Orthorhombic CsNaPdAs2 from first principles

This crystal was derived from RbNaPdAs2 (Cmcm; itself a constructed crystal) by replacing Rb by Cs.

Method
We optimised the atoms and lattice with plane-wave PBEsol in Quantum ESPRESSO, keeping the symmetry. For comparison we relaxed it with the hybrid HSE06 (VASP), the machine-learned potential PET-OMat-S and r2SCAN (GPAW).

Computing times, on virtual CPUs of a shared Intel Xeon server
Method | k-points | One run
PBEsol (Quantum ESPRESSO) | 4×4×4 | 2.5 min on 4 CPUs
r2SCAN (GPAW) | 4×4×4 | not given
LC-ωPBE (VASP) | 3×3×3 | not given
HSE06 (VASP) | 3×3×3 | not given
PET-OMat-S | n/a | under 1 s on 1 CPU
One run is the wall time to compute the 10-atom cell from scratch, at fixed geometry with those k-points, plus any analysis of its bands, orbitals and charges, which differs between methods. Semilocal runs correct the energies, forces and stresses of LC-ωPBE (VASP) and HSE06 (VASP) for a coarse k-mesh, and a single run's time leaves them out.

The HSE06 k-mesh is coarse, which can put its gap about 0.05 eV off.

Structure
The crystal is orthorhombic (Cmcm). Its primitive cell in POSCAR format:
CsNaPdAs2
1.0
3.4289 -6.4185 0
3.4289 6.4185 0
0 0 6.0145
Na As Cs Pd
2 4 2 2
Direct
0.2012 0.7988 0.25
0.7988 0.2012 0.75
0.053 0.3005 0.25
0.947 0.6995 0.75
0.3005 0.053 0.75
0.6995 0.947 0.25
0.6004 0.3996 0.25
0.3996 0.6004 0.75
0 0 0
0 0 0.5

Properties
Property | PBEsol | HSE06 | PET-OMat-S | r2SCAN
Band gap (eV) | 0.62 | 1.54 | n/a | 0.92
Formation energy (eV/atom) | −0.479 | −0.619 | −0.477 | −0.606
Volume per atom (Å³) | 26.47 | 27.69 | 28.39 | 27.54
Bulk modulus (GPa) | 26 | n/a | 21 | 25
Harmonic-mean electron mass (m_e) | n/a | n/a | n/a | 0.808
Harmonic-mean hole mass (m_e) | n/a | n/a | n/a | 0.66

In PBEsol the gap is indirect; the valence edge is mainly Pd d. LC-ωPBE typically makes a semiconductor's gap 4.5 eV too wide. The hybrid LC-ωPBE in the program VASP disagrees on the band gap, giving 5.44 eV.

Stability
At 0 K, PBEsol in the program VASP finds no imaginary vibration at the zone centre.